Relaxed structures: Fm-3m Co2FeAl(111) on P-3m1 MgBr2(0001)

1 cell of Co2FeAl(111) on 1 of MgBr2(0001), with [1-10] along [11-20]; the film is strained by −4.2% and −4.2% in the plane and +4.6% along its normal. The learned potential PET-MAD placed the film on the substrate, for up to three pairs of terminations. DFT then relaxed up to 6 Å on each side of the interface, with the rest of the substrate held and the rest of the film rigid, and the same atoms of each slab alone.

The interface (4 Al, 6 Br, 8 Co, 4 Fe and 3 Mg atoms), relaxed in r2SCAN+rVV10:
25
Lattice="3.8236 0 0 -1.9118 3.3114 0 0 0 44.8" pbc="T T F"
Br 1.914 1.105 7.071
Mg 0 0.002 8.574
Br 0.003 2.209 10.069
Br 1.912 1.104 13.329
Mg 0 0 14.826
Br 0 2.208 16.324
Br 1.901 1.112 19.542
Mg 3.812 0.009 21.037
Br -0.012 2.217 22.544
Co 0 2.214 25.127
Fe 1.91 1.111 26.013
Co -0.003 0.008 26.748
Al -0.001 2.215 27.611
Co 1.911 1.111 28.473
Fe -0.001 0.007 29.287
Co -0.001 2.215 30.112
Al 1.912 1.111 30.945
Co 0 0.007 31.797
Fe 0 2.214 32.649
Co 1.912 1.111 33.501
Al 0 0.007 34.353
Co 0 2.214 35.205
Fe 1.912 1.111 36.057
Co 0 0.007 36.91
Al 0 2.214 37.762

The strained slab of Fm-3m Co2FeAl(111) alone (4 Al, 8 Co and 4 Fe atoms), relaxed in r2SCAN+rVV10:
16
Lattice="3.8236 0 0 -1.9118 3.3114 0 0 0 25.92" pbc="T T F"
Co -0.004 2.217 6.719
Fe 1.908 1.113 7.605
Co -0.005 0.01 8.29
Al -0.004 2.217 9.193
Co 1.907 1.114 10.04
Fe -0.005 0.01 10.876
Co -0.005 2.218 11.69
Al 1.907 1.114 12.534
Co -0.005 0.01 13.386
Fe -0.005 2.218 14.238
Co 1.907 1.114 15.09
Al -0.005 0.01 15.942
Co -0.005 2.218 16.794
Fe 1.907 1.114 17.647
Co -0.005 0.01 18.499
Al -0.005 2.218 19.351

The interface (4 Al, 6 Br, 8 Co, 4 Fe and 3 Mg atoms), relaxed in r2SCAN+rVV10:
25
Lattice="3.8236 0 0 -1.9118 3.3114 0 0 0 44.8" pbc="T T F"
Br 1.914 1.105 7.058
Mg 0 0.002 8.561
Br 0.003 2.209 10.056
Br 1.912 1.104 13.316
Mg 0 0 14.813
Br 0 2.208 16.311
Br 1.911 1.113 19.494
Mg -0.001 0.01 20.991
Br -0.001 2.218 22.486
Fe -0.01 2.231 25.204
Co -0.009 0.023 25.952
Al 1.903 1.127 26.761
Co -0.009 2.231 27.608
Fe -0.008 0.023 28.479
Co 1.903 1.127 29.278
Al -0.009 2.231 30.135
Co -0.009 0.023 30.954
Fe 1.903 1.127 31.806
Co -0.009 2.231 32.658
Al -0.009 0.023 33.511
Co 1.903 1.127 34.363
Fe -0.009 2.231 35.215
Co -0.009 0.023 36.067
Al 1.903 1.127 36.919
Co -0.009 2.231 37.771

The strained slab of Fm-3m Co2FeAl(111) alone (4 Al, 8 Co and 4 Fe atoms), relaxed in r2SCAN+rVV10:
16
Lattice="3.8236 0 0 -1.9118 3.3114 0 0 0 25.92" pbc="T T F"
Fe -0.009 2.234 6.77
Co -0.007 0.025 7.53
Al 1.905 1.129 8.345
Co -0.007 2.233 9.193
Fe -0.006 0.025 10.053
Co 1.905 1.129 10.857
Al -0.007 2.233 11.718
Co -0.008 0.025 12.534
Fe 1.904 1.129 13.386
Co -0.008 2.233 14.238
Al -0.008 0.025 15.09
Co 1.904 1.129 15.942
Fe -0.008 2.233 16.794
Co -0.008 0.025 17.647
Al 1.904 1.129 18.499
Co -0.008 2.233 19.351

The interface (4 Al, 6 Br, 8 Co, 4 Fe and 3 Mg atoms), relaxed in r2SCAN+rVV10:
25
Lattice="3.8236 0 0 -1.9118 3.3114 0 0 0 44.8" pbc="T T F"
Br 1.914 1.105 6.779
Mg 0 0.002 8.282
Br 0.003 2.209 9.777
Br 1.912 1.104 13.036
Mg 0 0 14.534
Br 0 2.208 16.031
Br 1.911 1.116 19.2
Mg 0 0.014 20.696
Br -0.001 2.222 22.191
Al -0.014 2.253 25.456
Co 1.9 1.148 26.335
Fe -0.014 0.045 26.939
Co -0.014 2.253 27.911
Al 1.899 1.149 28.728
Co -0.013 0.045 29.553
Fe -0.013 2.253 30.373
Co 1.899 1.149 31.197
Al -0.013 0.045 32.049
Co -0.013 2.253 32.901
Fe 1.899 1.149 33.753
Co -0.013 0.045 34.605
Al -0.013 2.253 35.458
Co 1.899 1.149 36.31
Fe -0.013 0.045 37.162
Co -0.013 2.253 38.014

The strained slab of Fm-3m Co2FeAl(111) alone (4 Al, 8 Co and 4 Fe atoms), relaxed in r2SCAN+rVV10:
16
Lattice="3.8236 0 0 -1.9118 3.3114 0 0 0 25.92" pbc="T T F"
Al -0.015 2.255 6.779
Co 1.899 1.149 7.673
Fe -0.015 0.047 8.267
Co -0.015 2.254 9.24
Al 1.898 1.15 10.061
Co -0.013 0.046 10.892
Fe -0.014 2.254 11.706
Co 1.897 1.15 12.534
Al -0.014 0.047 13.386
Co -0.014 2.254 14.238
Fe 1.897 1.15 15.09
Co -0.014 0.047 15.942
Al -0.014 2.254 16.794
Co 1.897 1.15 17.647
Fe -0.014 0.047 18.499
Co -0.014 2.254 19.351
